Relaxed structures from a DFT study of Mn substituting for Al at the coincidence interface of NiAl(110) with O-terminated α-quartz SiO2(0001)

They can include metastable forms and reference structures, such as a clean host or a free molecule. Learned potentials proposed many of the starting structures, and made any amorphous part.

A slab (Al91MnNi92O96Si40, net moment 6.9 μB), relaxed in r2SCAN with the first 54 atoms held:
320
Lattice="8.5906 0 0 0 20.2483 0 0 0 36.5" pbc="T T F"
Si 1.721 12.199 15.049
O 2.204 10.683 15.067
Si 1.805 7.101 15.336
Si 5.924 9.851 15.316
Si 1.688 17.089 15.341
Si 6.051 14.707 15.378
Si 6.151 19.43 15.353
Si 1.35 2.234 15.541
Si 5.831 4.633 15.468
O 5.475 0.411 16.125
O 1.165 8.38 16.137
O 6.087 8.532 16.229
O 5.422 11.062 16.289
O 6.557 13.489 16.318
O 2.344 15.921 16.283
O 1.01 3.581 16.354
O 2.326 6.003 16.386
O 5.229 15.69 16.383
O 0.728 17.831 16.438
O 6.41 18.176 16.367
O 6.87 3.853 16.504
Al 2.36 9.73 16.47
O 1.416 0.973 16.603
O 4.889 5.296 16.65
O 1.46 12.817 16.575
Al 8.49 4.444 17.481
Al 3.287 5 17.531
Al 5.874 12.322 17.498
Al 5.809 16.915 17.548
Al 3.006 16.685 17.829
Al 0.069 16.781 17.811
Al 0.117 0.612 17.944
Al 2.833 0.674 17.907
Al 5.644 0.659 17.853
Al 0.334 8.46 17.875
Al 0.188 12.48 17.932
Al 2.891 12.56 17.924
Ni 1.487 14.754 17.912
Al 5.774 8.43 17.958
Ni 4.417 14.513 18.017
Ni 7.367 14.653 18.017
Al 5.869 4.613 18.116
Ni 4.17 10.477 18.078
Ni 1.561 18.764 18.133
Ni 7.201 18.951 18.122
Ni 7.101 2.482 18.219
Ni 1.925 3.15 18.195
Ni 1.363 6.28 18.234
Ni 4.206 18.799 18.171
Ni 4.3 2.659 18.31
Ni 7.466 6.517 18.319
Ni 7.521 10.481 18.267
Ni 2.962 8.428 18.371
Ni 1.549 10.507 18.466
O 3.624 18.616 6.503
O 4.514 12.819 6.594
O 8.096 16.003 6.606
O 0.29 10.148 6.721
O 0.01 0.393 6.843
O 4.612 2.854 6.845
O 8.557 5.293 6.85
O 4.348 7.27 6.87
O 5.25 11.876 7.676
O 0.922 4.362 7.765
O 5.013 16.921 7.79
O 0.912 19.725 7.817
O 5.272 1.83 7.907
O 0.964 9.303 7.918
Si 7.527 16.322 8.049
Si 3.85 18.121 8.016
O 5.217 6.631 8.069
Si 4.05 12.87 8.143
Si 8.335 10.337 8.232
O 6.292 17.475 8.169
Si 8.288 0.369 8.429
Si 4.066 2.82 8.366
Si 8.296 5.201 8.44
Si 3.971 7.627 8.402
O 2.628 12.288 8.579
O 6.915 9.771 8.677
O 6.962 14.954 8.742
O 2.58 17.402 8.698
O 2.62 2.28 8.757
O 7.056 4.423 9.071
O 2.669 7.04 9.105
O 4.365 9.041 9.066
O 0.115 11.643 9.105
O 4.423 14.099 9.108
O 8.554 17.045 9.088
O 4.404 19.227 9.07
O 7.016 19.919 9.057
O 0.128 1.6 9.385
O 4.447 3.98 9.424
O 0.092 6.423 9.422
Si 5.734 9.573 9.749
Si 1.529 12.128 9.747
Si 5.808 14.618 9.796
Si 1.383 17.335 9.762
Si 5.695 19.638 9.929
Si 1.564 2.074 9.953
Si 5.845 4.386 10.13
Si 1.427 6.998 10.13
O 5.403 10.953 10.513
O 1.347 13.517 10.525
O 1.288 18.725 10.611
O 5.352 0.792 10.682
O 1.101 8.476 10.689
O 5.471 15.912 10.691
O 1.327 3.461 10.763
O 5.669 5.838 10.816
O 6.234 8.46 10.813
O 2.007 10.986 10.789
O 6.308 13.432 10.779
O 1.712 16.149 10.814
O 2.147 0.959 10.963
O 6 18.515 11.057
O 6.157 3.274 11.267
O 1.823 5.999 11.356
Si 1.654 9.666 11.635
Si 5.829 12.111 11.556
Si 1.588 14.736 11.551
Si 6.063 7.13 11.69
Si 5.788 17.074 11.747
Si 1.777 19.813 11.689
Si 5.725 1.824 11.849
Si 1.515 4.524 11.953
O 3.013 9.157 12.33
O 2.977 14.538 12.372
O 7.461 6.893 12.469
O 7.063 11.632 12.462
O 4.53 12.423 12.475
O 0.284 14.746 12.534
O 3.07 19.316 12.512
O 7.151 16.768 12.578
O 4.381 2.006 12.743
O 0.517 10.004 12.727
O 4.487 17.106 12.73
O 0.58 20.116 12.729
O 6.929 1.28 12.767
O 0.124 4.592 12.815
O 4.872 7.339 12.763
O 2.749 4.112 12.926
Si 3.885 13.627 13.338
Si 3.948 8.473 13.431
Si 8.174 15.881 13.444
Si 8.121 11.024 13.493
Si 3.876 18.369 13.533
Si 8.121 0.66 13.641
Si 8.047 5.869 13.561
Si 3.683 3.058 13.719
O 0.822 16.733 14.042
O 4.851 9.607 14.132
O 5.101 14.36 14.113
O 5.176 19.108 14.118
O 0.358 12.251 14.18
O 0.23 1.899 14.435
O 0.664 6.548 14.374
O 4.874 3.827 14.499
O 2.901 13.115 14.499
O 6.825 5.527 14.576
O 3.068 7.731 14.57
O 7.355 10.218 14.66
O 7.587 19.859 14.744
O 2.796 2.309 14.84
O 7.402 15.331 14.755
O 2.925 17.975 14.787
Ni 7.177 16.69 19.72
Ni 4.48 12.614 19.769
Ni 7.213 12.614 19.828
Ni 1.525 16.651 19.848
Ni 4.454 16.679 19.779
Ni 7.221 0.532 19.929
Al 0.12 14.62 19.903
Al 2.965 14.636 19.872
Al 5.851 14.644 19.9
Ni 1.516 0.437 19.988
Ni 4.36 0.492 19.996
Al 0.157 2.539 19.962
Ni 7.341 4.529 20.02
Ni 4.297 4.555 20.013
Al 5.811 6.528 20.037
Al 2.989 6.612 20.006
Ni 7.272 8.547 19.999
Al 5.836 10.588 19.981
Ni 1.553 12.591 20.02
Al 0.062 18.698 19.987
Al 5.801 18.743 19.991
Al 5.795 2.544 20.129
Ni 1.556 4.577 20.136
Ni 4.518 8.579 20.13
Al 2.919 18.689 20.058
Al 2.913 2.478 20.177
Al 0.157 6.571 20.216
Ni 1.48 8.594 20.247
Al 0.077 10.595 20.238
Al 3.061 10.557 20.168
Ni 1.545 14.633 21.887
Ni 7.241 14.642 21.923
Ni 4.417 14.656 21.895
Al 0.067 16.654 21.898
Al 2.977 16.654 21.904
Al 5.835 16.671 21.91
Al 0.076 0.472 22.006
Al 5.823 0.474 22.025
Ni 7.282 2.497 22.03
Ni 4.407 6.538 22.049
Al 0.079 12.637 22.014
Al 3.019 12.632 21.994
Al 5.82 12.635 21.955
Ni 1.487 18.68 22.016
Ni 4.405 18.675 21.996
Ni 7.244 18.692 22.01
Al 2.946 0.458 22.052
Ni 1.483 2.493 22.087
Ni 4.388 2.497 22.091
Al 0.105 4.527 22.109
Al 2.962 4.53 22.116
Al 5.829 4.52 22.063
Ni 7.232 6.524 22.091
Ni 1.588 6.559 22.136
Al 3 8.57 22.134
Al 5.864 8.561 22.108
Ni 1.572 10.607 22.136
Ni 4.457 10.597 22.11
Ni 7.201 10.623 22.108
Al 0.076 8.572 22.157
Al 0.104 14.641 23.948
Al 2.97 14.646 23.945
Ni 1.535 16.662 23.904
Ni 1.563 12.609 24.024
Ni 7.218 12.628 24.041
Al 5.819 14.656 23.961
Ni 4.404 16.684 23.973
Ni 7.235 16.668 23.995
Al 0.093 18.697 24.022
Al 2.947 18.7 24.007
Al 5.821 18.695 24.032
Ni 1.508 0.491 24.051
Ni 4.405 0.479 24.061
Ni 7.247 0.477 24.059
Al 0.085 2.513 24.102
Al 2.953 2.502 24.094
Al 5.838 2.494 24.097
Ni 1.528 4.544 24.146
Ni 4.411 4.505 24.112
Ni 7.256 4.532 24.139
Al 2.996 6.546 24.144
Al 5.821 6.538 24.132
Al 0.101 6.551 24.125
Ni 4.422 8.562 24.137
Al 0.094 10.602 24.097
Al 2.99 10.597 24.107
Al 5.837 10.604 24.127
Ni 4.42 12.621 24.09
Ni 1.536 8.579 24.162
Ni 7.262 8.568 24.158
Ni 7.285 14.671 25.949
Al 0.177 16.66 25.925
Al 0.094 12.629 25.992
Ni 1.545 14.62 25.971
Ni 4.353 14.684 25.952
Al 2.912 16.675 25.96
Ni 4.329 18.694 26.006
Ni 7.297 18.661 26.024
Al 5.83 0.411 26.109
Al 0.102 0.484 26.062
Al 2.95 0.482 26.055
Ni 1.533 2.504 26.102
Ni 4.399 2.486 26.121
Ni 7.252 2.5 26.12
Al 2.972 4.52 26.137
Al 5.817 4.526 26.147
Ni 1.562 6.563 26.125
Ni 7.245 6.552 26.136
Al 2.99 8.586 26.138
Al 5.821 8.584 26.146
Ni 1.529 10.599 26.1
Ni 4.41 10.611 26.094
Ni 7.264 10.612 26.106
Al 2.998 12.62 26.11
Al 5.785 16.665 26.088
Ni 1.532 18.719 26.058
Al 0.108 4.547 26.173
Ni 4.399 6.556 26.196
Al 0.105 8.551 26.188
Al 5.78 12.707 26.205
Ni 1.482 12.643 27.924
Ni 7.352 12.616 27.942
Ni 4.185 16.595 27.945
Ni 7.457 16.665 27.851
Ni 1.556 0.467 27.989
Ni 4.354 0.476 28.03
Ni 7.288 0.502 28.03
Ni 5.87 14.761 27.955
Ni 1.491 16.687 28.03
Ni 5.788 18.54 27.956
Ni 1.568 4.484 28.065
Ni 7.245 4.495 28.109
Ni 4.372 4.569 28.125
Ni 0.123 6.476 28.109
Ni 1.579 8.639 28.091
Ni 7.244 8.65 28.094
Ni 4.387 8.666 28.078
Al 0.074 14.598 28.059
Al 2.984 14.579 28.075
Al 0.066 18.773 28.102
Al 0.117 2.484 28.214
Al 2.967 2.493 28.23
Al 5.817 2.47 28.171
Al 5.901 6.637 28.226
Al 0.117 10.656 28.218
Al 2.957 10.681 28.163
Al 5.848 10.651 28.157
Al 3.022 18.687 28.164
Al 2.883 6.581 28.264
Al 5.865 16.739 29.571
Al 5.848 19.969 29.708
Al 0.117 8 29.797
Mn 5.827 4.546 30.037
Al 8.585 16.684 29.951

A slab (Al91MnNi92O96Si40, net moment 7.1 μB), relaxed in r2SCAN with the first 54 atoms held:
320
Lattice="8.5906 0 0 0 20.2483 0 0 0 36.5" pbc="T T F"
Si 1.721 12.199 15.049
O 2.204 10.683 15.067
Si 1.805 7.101 15.336
Si 5.924 9.851 15.316
Si 1.688 17.089 15.341
Si 6.051 14.707 15.378
Si 6.151 19.43 15.353
Si 1.35 2.234 15.541
Si 5.831 4.633 15.468
O 5.475 0.411 16.125
O 1.165 8.38 16.137
O 6.087 8.532 16.229
O 5.422 11.062 16.289
O 6.557 13.489 16.318
O 2.344 15.921 16.283
O 1.01 3.581 16.354
O 2.326 6.003 16.386
O 5.229 15.69 16.383
O 0.728 17.831 16.438
O 6.41 18.176 16.367
O 6.87 3.853 16.504
Al 2.36 9.73 16.47
O 1.416 0.973 16.603
O 4.889 5.296 16.65
O 1.46 12.817 16.575
Al 8.49 4.444 17.481
Al 3.287 5 17.531
Al 5.874 12.322 17.498
Al 5.809 16.915 17.548
Al 3.006 16.685 17.829
Al 0.069 16.781 17.811
Al 0.117 0.612 17.944
Al 2.833 0.674 17.907
Al 5.644 0.659 17.853
Al 0.334 8.46 17.875
Al 0.188 12.48 17.932
Al 2.891 12.56 17.924
Ni 1.487 14.754 17.912
Al 5.774 8.43 17.958
Ni 4.417 14.513 18.017
Ni 7.367 14.653 18.017
Al 5.869 4.613 18.116
Ni 4.17 10.477 18.078
Ni 1.561 18.764 18.133
Ni 7.201 18.951 18.122
Ni 7.101 2.482 18.219
Ni 1.925 3.15 18.195
Ni 1.363 6.28 18.234
Ni 4.206 18.799 18.171
Ni 4.3 2.659 18.31
Ni 7.466 6.517 18.319
Ni 7.521 10.481 18.267
Ni 2.962 8.428 18.371
Ni 1.549 10.507 18.466
O 3.617 18.619 6.504
O 4.514 12.817 6.594
O 8.094 16.005 6.606
O 0.291 10.148 6.721
O 0.008 0.397 6.842
O 4.613 2.853 6.846
O 8.557 5.291 6.85
O 4.348 7.27 6.87
O 5.252 11.876 7.678
O 0.923 4.362 7.766
O 5.013 16.924 7.787
O 0.91 19.725 7.814
O 5.272 1.829 7.908
O 0.965 9.303 7.919
Si 7.526 16.323 8.05
Si 3.849 18.121 8.017
O 5.217 6.63 8.068
Si 4.05 12.869 8.143
Si 8.335 10.336 8.232
O 6.292 17.476 8.171
Si 8.287 0.37 8.428
Si 4.066 2.82 8.366
Si 8.297 5.2 8.441
Si 3.971 7.627 8.402
O 2.628 12.287 8.579
O 6.916 9.771 8.677
O 6.961 14.954 8.742
O 2.58 17.401 8.699
O 2.62 2.279 8.757
O 7.056 4.423 9.072
O 2.669 7.04 9.105
O 4.365 9.04 9.066
O 0.115 11.643 9.105
O 4.423 14.1 9.107
O 8.553 17.044 9.09
O 4.403 19.227 9.071
O 7.014 19.92 9.056
O 0.128 1.6 9.385
O 4.447 3.979 9.424
O 0.092 6.423 9.422
Si 5.734 9.573 9.749
Si 1.529 12.128 9.747
Si 5.806 14.618 9.795
Si 1.382 17.335 9.764
Si 5.695 19.638 9.929
Si 1.565 2.074 9.953
Si 5.846 4.386 10.13
Si 1.427 6.998 10.13
O 5.404 10.953 10.512
O 1.347 13.518 10.524
O 1.287 18.725 10.611
O 5.352 0.792 10.682
O 1.101 8.476 10.689
O 5.47 15.914 10.69
O 1.327 3.46 10.763
O 5.669 5.838 10.815
O 6.234 8.461 10.813
O 2.006 10.987 10.79
O 6.306 13.432 10.78
O 1.712 16.149 10.816
O 2.147 0.959 10.963
O 6.001 18.515 11.057
O 6.157 3.275 11.268
O 1.823 5.999 11.356
Si 1.655 9.666 11.635
Si 5.829 12.111 11.555
Si 1.589 14.736 11.551
Si 6.063 7.13 11.69
Si 5.788 17.074 11.746
Si 1.777 19.813 11.689
Si 5.725 1.824 11.849
Si 1.515 4.524 11.953
O 3.014 9.156 12.33
O 2.978 14.536 12.371
O 7.461 6.892 12.469
O 7.065 11.631 12.459
O 4.532 12.421 12.476
O 0.286 14.745 12.535
O 3.07 19.315 12.512
O 7.151 16.766 12.576
O 4.381 2.006 12.743
O 0.518 10.003 12.728
O 4.488 17.106 12.729
O 0.581 20.116 12.73
O 6.929 1.28 12.767
O 0.125 4.592 12.815
O 4.872 7.339 12.763
O 2.749 4.112 12.925
Si 3.886 13.625 13.338
Si 3.948 8.472 13.431
Si 8.174 15.881 13.443
Si 8.122 11.023 13.493
Si 3.876 18.368 13.533
Si 8.121 0.66 13.641
Si 8.047 5.869 13.561
Si 3.683 3.058 13.719
O 0.822 16.733 14.042
O 4.851 9.607 14.132
O 5.102 14.36 14.113
O 5.176 19.108 14.118
O 0.358 12.251 14.18
O 0.23 1.9 14.435
O 0.664 6.548 14.374
O 4.874 3.826 14.5
O 2.901 13.115 14.499
O 6.825 5.526 14.576
O 3.068 7.731 14.569
O 7.354 10.218 14.659
O 7.587 19.859 14.744
O 2.796 2.309 14.84
O 7.402 15.331 14.755
O 2.925 17.974 14.787
Ni 7.176 16.692 19.718
Ni 4.482 12.615 19.766
Ni 7.213 12.616 19.827
Ni 1.526 16.651 19.849
Ni 4.454 16.68 19.779
Ni 7.221 0.534 19.927
Al 0.12 14.622 19.902
Al 2.966 14.638 19.873
Al 5.85 14.646 19.901
Ni 1.517 0.44 19.987
Ni 4.359 0.494 19.993
Al 0.158 2.542 19.961
Ni 7.338 4.529 20.026
Ni 4.3 4.557 20.017
Al 5.812 6.529 20.04
Al 2.989 6.613 20.007
Ni 7.273 8.548 19.997
Al 5.837 10.589 19.98
Ni 1.553 12.593 20.018
Al 0.063 18.7 19.986
Al 5.801 18.744 19.992
Al 5.795 2.546 20.131
Ni 1.557 4.578 20.14
Ni 4.519 8.58 20.127
Al 2.919 18.69 20.059
Al 2.915 2.482 20.178
Al 0.157 6.571 20.218
Ni 1.48 8.595 20.245
Al 0.077 10.596 20.237
Al 3.062 10.559 20.168
Ni 1.544 14.637 21.886
Ni 7.243 14.645 21.919
Ni 4.417 14.663 21.896
Al 0.067 16.657 21.897
Al 2.974 16.658 21.909
Al 5.836 16.676 21.911
Al 0.077 0.478 22.004
Al 2.946 0.462 22.048
Al 5.824 0.478 22.021
Ni 7.283 2.503 22.029
Al 0.079 12.64 22.012
Al 3.02 12.636 21.991
Al 5.82 12.638 21.953
Ni 1.483 18.682 22.017
Ni 4.405 18.681 21.999
Ni 7.248 18.7 22.01
Ni 1.484 2.499 22.087
Ni 4.389 2.499 22.096
Al 0.105 4.53 22.117
Al 2.965 4.533 22.124
Al 5.829 4.523 22.072
Ni 4.408 6.541 22.052
Ni 7.232 6.526 22.096
Ni 1.588 6.561 22.138
Al 2.999 8.572 22.131
Al 5.865 8.564 22.103
Ni 1.573 10.611 22.133
Ni 4.457 10.6 22.109
Ni 7.202 10.624 22.107
Al 0.077 8.574 22.155
Al 0.104 14.644 23.948
Al 2.968 14.652 23.941
Ni 1.52 16.667 23.918
Ni 1.509 0.497 24.047
Ni 7.251 0.477 24.05
Ni 1.565 12.614 24.021
Ni 7.219 12.63 24.039
Al 5.822 14.66 23.957
Ni 4.408 16.689 23.975
Ni 7.243 16.671 23.998
Al 0.092 18.7 24.029
Al 2.944 18.702 24.002
Al 5.827 18.696 24.028
Ni 4.405 0.476 24.053
Al 0.087 2.518 24.102
Al 2.953 2.507 24.095
Al 5.842 2.495 24.097
Ni 4.417 4.507 24.134
Al 2.998 6.549 24.146
Al 5.82 6.545 24.138
Al 0.102 6.555 24.128
Ni 4.42 8.572 24.127
Ni 7.262 8.577 24.148
Al 0.096 10.607 24.094
Al 2.988 10.602 24.103
Al 5.836 10.61 24.125
Ni 4.419 12.627 24.087
Ni 1.529 4.549 24.153
Ni 7.253 4.537 24.159
Ni 1.538 8.582 24.16
Ni 4.352 14.689 25.943
Ni 7.291 14.668 25.944
Al 2.913 16.68 25.95
Al 0.098 12.633 25.99
Ni 1.544 14.63 25.973
Al 0.155 16.666 25.963
Ni 4.332 18.699 25.991
Ni 7.295 18.671 26.034
Al 5.831 0.419 26.099
Al 0.106 0.488 26.058
Al 2.951 0.486 26.05
Ni 1.534 2.512 26.103
Ni 4.402 2.487 26.112
Ni 7.255 2.503 26.114
Al 2.976 4.524 26.148
Ni 1.568 6.568 26.127
Ni 7.244 6.561 26.134
Al 2.991 8.592 26.135
Al 5.82 8.59 26.138
Ni 1.53 10.602 26.1
Ni 4.407 10.617 26.088
Ni 7.265 10.618 26.102
Al 2.997 12.627 26.108
Al 5.804 16.668 26.081
Ni 1.538 18.719 26.057
Al 5.821 4.53 26.182
Al 0.107 4.554 26.186
Ni 4.4 6.561 26.2
Al 0.104 8.556 26.182
Al 5.779 12.71 26.199
Ni 7.35 12.625 27.937
Ni 1.484 12.652 27.923
Ni 5.866 14.745 27.93
Ni 4.215 16.595 27.909
Ni 7.417 16.667 27.927
Ni 1.564 0.467 27.985
Ni 4.361 0.485 28.019
Ni 7.288 0.502 28.014
Ni 1.518 16.692 28.025
Ni 5.774 18.549 27.951
Ni 1.571 4.487 28.069
Ni 0.119 6.478 28.103
Ni 1.574 8.643 28.088
Ni 4.387 8.672 28.071
Ni 7.242 8.662 28.088
Al 0.072 14.609 28.062
Al 2.993 14.588 28.076
Al 0.07 18.774 28.099
Al 0.12 2.479 28.218
Al 2.97 2.494 28.232
Al 5.822 2.464 28.163
Ni 7.254 4.492 28.153
Ni 4.366 4.581 28.167
Al 5.905 6.656 28.223
Al 0.117 10.665 28.215
Al 2.957 10.685 28.16
Al 5.846 10.659 28.151
Al 3.041 18.687 28.165
Al 2.879 6.591 28.27
Mn 5.82 16.831 29.739
Al 5.857 19.971 29.706
Al 0.102 8.003 29.789
Al 0.059 16.698 29.936
Al 5.829 4.553 29.997

A slab (Al91MnNi92O96Si40, net moment 7.1 μB), relaxed in r2SCAN with the first 54 atoms held:
320
Lattice="8.5906 0 0 0 20.2483 0 0 0 36.5" pbc="T T F"
Si 1.721 12.199 15.049
O 2.204 10.683 15.067
Si 1.805 7.101 15.336
Si 5.924 9.851 15.316
Si 1.688 17.089 15.341
Si 6.051 14.707 15.378
Si 6.151 19.43 15.353
Si 1.35 2.234 15.541
Si 5.831 4.633 15.468
O 5.475 0.411 16.125
O 1.165 8.38 16.137
O 6.087 8.532 16.229
O 5.422 11.062 16.289
O 6.557 13.489 16.318
O 2.344 15.921 16.283
O 1.01 3.581 16.354
O 2.326 6.003 16.386
O 5.229 15.69 16.383
O 0.728 17.831 16.438
O 6.41 18.176 16.367
O 6.87 3.853 16.504
Al 2.36 9.73 16.47
O 1.416 0.973 16.603
O 4.889 5.296 16.65
O 1.46 12.817 16.575
Al 8.49 4.444 17.481
Al 3.287 5 17.531
Al 5.874 12.322 17.498
Al 5.809 16.915 17.548
Al 3.006 16.685 17.829
Al 0.069 16.781 17.811
Al 0.117 0.612 17.944
Al 2.833 0.674 17.907
Al 5.644 0.659 17.853
Al 0.334 8.46 17.875
Al 0.188 12.48 17.932
Al 2.891 12.56 17.924
Ni 1.487 14.754 17.912
Al 5.774 8.43 17.958
Ni 4.417 14.513 18.017
Ni 7.367 14.653 18.017
Al 5.869 4.613 18.116
Ni 4.17 10.477 18.078
Ni 1.561 18.764 18.133
Ni 7.201 18.951 18.122
Ni 7.101 2.482 18.219
Ni 1.925 3.15 18.195
Ni 1.363 6.28 18.234
Ni 4.206 18.799 18.171
Ni 4.3 2.659 18.31
Ni 7.466 6.517 18.319
Ni 7.521 10.481 18.267
Ni 2.962 8.428 18.371
Ni 1.549 10.507 18.466
O 3.619 18.618 6.503
O 4.514 12.818 6.594
O 8.094 16.005 6.605
O 0.291 10.148 6.721
O 0.01 0.394 6.843
O 4.612 2.855 6.845
O 8.557 5.292 6.85
O 4.349 7.269 6.87
O 5.251 11.876 7.677
O 0.922 4.362 7.766
O 5.014 16.924 7.787
O 0.912 19.724 7.817
O 5.272 1.831 7.906
O 0.965 9.304 7.919
Si 7.527 16.323 8.049
Si 3.849 18.122 8.016
O 5.218 6.63 8.07
Si 4.05 12.87 8.143
Si 8.335 10.337 8.233
O 6.293 17.476 8.17
Si 8.288 0.369 8.429
Si 4.066 2.82 8.365
Si 8.296 5.201 8.44
Si 3.971 7.627 8.402
O 2.628 12.288 8.579
O 6.916 9.771 8.677
O 6.962 14.954 8.742
O 2.58 17.401 8.699
O 2.62 2.279 8.757
O 7.056 4.423 9.071
O 2.669 7.04 9.105
O 4.365 9.041 9.066
O 0.115 11.643 9.106
O 4.423 14.099 9.108
O 8.553 17.044 9.089
O 4.403 19.228 9.071
O 7.015 19.92 9.056
O 0.128 1.6 9.385
O 4.447 3.98 9.424
O 0.092 6.423 9.422
Si 5.734 9.573 9.749
Si 1.529 12.128 9.747
Si 5.808 14.618 9.795
Si 1.383 17.335 9.763
Si 5.695 19.638 9.929
Si 1.565 2.074 9.953
Si 5.845 4.386 10.13
Si 1.427 6.998 10.13
O 5.403 10.953 10.513
O 1.347 13.518 10.525
O 1.288 18.725 10.611
O 5.352 0.792 10.682
O 1.101 8.477 10.689
O 5.471 15.913 10.691
O 1.327 3.461 10.763
O 5.668 5.838 10.816
O 6.234 8.461 10.813
O 2.007 10.986 10.79
O 6.307 13.432 10.779
O 1.712 16.149 10.815
O 2.147 0.959 10.963
O 6.001 18.515 11.057
O 6.157 3.274 11.268
O 1.823 5.999 11.356
Si 1.655 9.666 11.635
Si 5.829 12.111 11.555
Si 1.588 14.736 11.552
Si 6.063 7.13 11.69
Si 5.788 17.075 11.746
Si 1.777 19.813 11.689
Si 5.725 1.824 11.849
Si 1.515 4.524 11.953
O 3.014 9.156 12.33
O 2.977 14.537 12.372
O 7.461 6.893 12.469
O 7.064 11.631 12.461
O 4.531 12.422 12.475
O 0.284 14.746 12.534
O 3.07 19.316 12.513
O 7.15 16.768 12.578
O 4.381 2.006 12.743
O 0.517 10.004 12.728
O 4.487 17.106 12.729
O 0.58 20.116 12.73
O 6.929 1.28 12.767
O 0.125 4.592 12.815
O 4.872 7.339 12.763
O 2.749 4.113 12.926
Si 3.886 13.626 13.338
Si 3.948 8.473 13.431
Si 8.173 15.882 13.444
Si 8.121 11.024 13.493
Si 3.876 18.369 13.533
Si 8.121 0.66 13.641
Si 8.047 5.869 13.561
Si 3.683 3.058 13.719
O 0.822 16.733 14.042
O 4.851 9.607 14.132
O 5.102 14.361 14.114
O 5.176 19.108 14.118
O 0.359 12.251 14.18
O 0.23 1.899 14.435
O 0.664 6.548 14.374
O 4.873 3.826 14.5
O 2.901 13.115 14.5
O 6.825 5.527 14.576
O 3.068 7.731 14.569
O 7.354 10.218 14.66
O 7.587 19.859 14.744
O 2.796 2.309 14.84
O 7.402 15.331 14.755
O 2.925 17.974 14.787
Ni 7.175 16.691 19.714
Ni 4.482 12.614 19.767
Ni 7.214 12.615 19.83
Ni 1.526 16.651 19.847
Ni 4.455 16.679 19.778
Ni 7.221 0.533 19.929
Al 0.119 14.621 19.902
Al 2.967 14.636 19.873
Al 5.851 14.644 19.901
Ni 1.516 0.437 19.989
Ni 4.36 0.493 19.995
Al 0.158 2.541 19.962
Ni 7.338 4.529 20.026
Ni 4.3 4.556 20.019
Al 5.812 6.529 20.04
Al 2.989 6.612 20.007
Ni 7.273 8.547 19.997
Al 5.837 10.587 19.98
Ni 1.552 12.594 20.019
Al 0.061 18.699 19.986
Al 5.801 18.743 19.992
Al 5.795 2.546 20.13
Ni 1.558 4.578 20.138
Ni 4.518 8.579 20.127
Al 2.921 18.69 20.059
Al 2.914 2.48 20.178
Al 0.157 6.569 20.217
Ni 1.479 8.592 20.244
Al 0.077 10.595 20.238
Al 3.061 10.558 20.168
Ni 1.544 14.637 21.885
Ni 7.24 14.639 21.923
Ni 4.42 14.657 21.898
Al 0.061 16.655 21.89
Al 2.981 16.656 21.903
Al 5.837 16.673 21.907
Al 0.076 0.475 22.006
Al 2.945 0.459 22.05
Al 5.825 0.478 22.023
Ni 7.283 2.504 22.028
Al 0.08 12.638 22.015
Al 3.019 12.634 21.992
Al 5.821 12.633 21.956
Ni 1.483 18.679 22.012
Ni 4.411 18.682 22.004
Ni 7.243 18.7 22.013
Ni 1.483 2.494 22.089
Ni 4.39 2.499 22.094
Al 0.106 4.528 22.116
Al 2.963 4.53 22.124
Al 5.829 4.522 22.072
Ni 4.407 6.539 22.053
Ni 7.232 6.525 22.095
Ni 1.588 6.558 22.137
Al 2.998 8.57 22.131
Al 5.865 8.561 22.103
Ni 1.572 10.609 22.134
Ni 4.456 10.595 22.108
Ni 7.203 10.619 22.107
Al 0.078 8.572 22.155
Al 0.101 14.641 23.949
Al 2.971 14.648 23.939
Ni 1.521 16.661 23.886
Ni 1.564 12.615 24.025
Ni 7.22 12.627 24.044
Al 5.823 14.655 23.966
Ni 4.42 16.686 23.972
Ni 7.232 16.665 23.991
Al 0.088 18.694 24.025
Al 2.947 18.699 24.001
Al 5.829 18.693 24.046
Ni 1.505 0.487 24.05
Ni 4.409 0.473 24.051
Ni 7.25 0.472 24.057
Al 0.085 2.514 24.104
Al 2.952 2.501 24.095
Al 5.842 2.491 24.101
Ni 4.416 4.503 24.133
Al 2.996 6.545 24.146
Al 5.82 6.541 24.137
Al 0.102 6.551 24.128
Ni 4.419 8.568 24.126
Ni 7.262 8.574 24.147
Al 0.097 10.603 24.096
Al 2.987 10.6 24.104
Al 5.836 10.607 24.124
Ni 4.419 12.623 24.088
Ni 1.528 4.543 24.154
Ni 7.252 4.535 24.155
Ni 1.538 8.579 24.162
Al 0.161 16.658 25.92
Al 2.911 16.675 25.91
Al 2.948 0.48 26.042
Al 0.099 12.628 25.993
Ni 1.548 14.623 25.968
Ni 4.351 14.688 25.95
Ni 7.286 14.665 25.966
Ni 1.534 18.717 26.049
Ni 4.326 18.687 26.01
Al 5.829 0.407 26.108
Al 0.106 0.483 26.06
Ni 1.533 2.508 26.107
Ni 4.398 2.478 26.113
Ni 7.255 2.491 26.119
Al 2.976 4.52 26.148
Ni 1.566 6.563 26.128
Ni 7.242 6.556 26.132
Al 2.991 8.587 26.136
Al 5.82 8.586 26.137
Ni 1.529 10.597 26.104
Ni 4.407 10.612 26.087
Ni 7.264 10.615 26.103
Al 2.997 12.62 26.109
Al 5.807 16.665 26.11
Ni 7.307 18.659 26.059
Al 0.104 4.548 26.184
Al 5.82 4.523 26.179
Ni 4.4 6.556 26.199
Al 0.102 8.552 26.183
Al 5.778 12.704 26.201
Ni 1.484 12.637 27.928
Ni 7.35 12.623 27.938
Ni 4.155 16.598 27.904
Ni 7.486 16.68 27.908
Ni 1.563 0.477 27.987
Ni 4.33 0.49 28.016
Ni 7.3 0.49 28.022
Ni 5.854 14.755 27.955
Ni 1.538 16.677 27.955
Ni 5.775 18.555 27.976
Ni 1.567 4.489 28.068
Ni 0.115 6.476 28.103
Ni 1.572 8.637 28.088
Ni 4.388 8.668 28.071
Ni 7.239 8.659 28.087
Al 0.088 14.601 28.059
Al 2.983 14.57 28.075
Al 0.1 18.771 28.122
Al 0.117 2.481 28.222
Al 2.966 2.503 28.235
Al 5.82 2.459 28.161
Ni 7.251 4.488 28.152
Ni 4.368 4.581 28.167
Al 5.906 6.652 28.223
Al 0.113 10.659 28.218
Al 2.958 10.678 28.162
Al 5.844 10.657 28.152
Al 3.018 18.694 28.166
Al 2.881 6.588 28.27
Al 5.806 16.702 29.518
Al 5.815 20.046 29.693
Al 0.099 7.999 29.79
Al 5.83 4.548 29.999
Mn 0.133 16.659 29.955
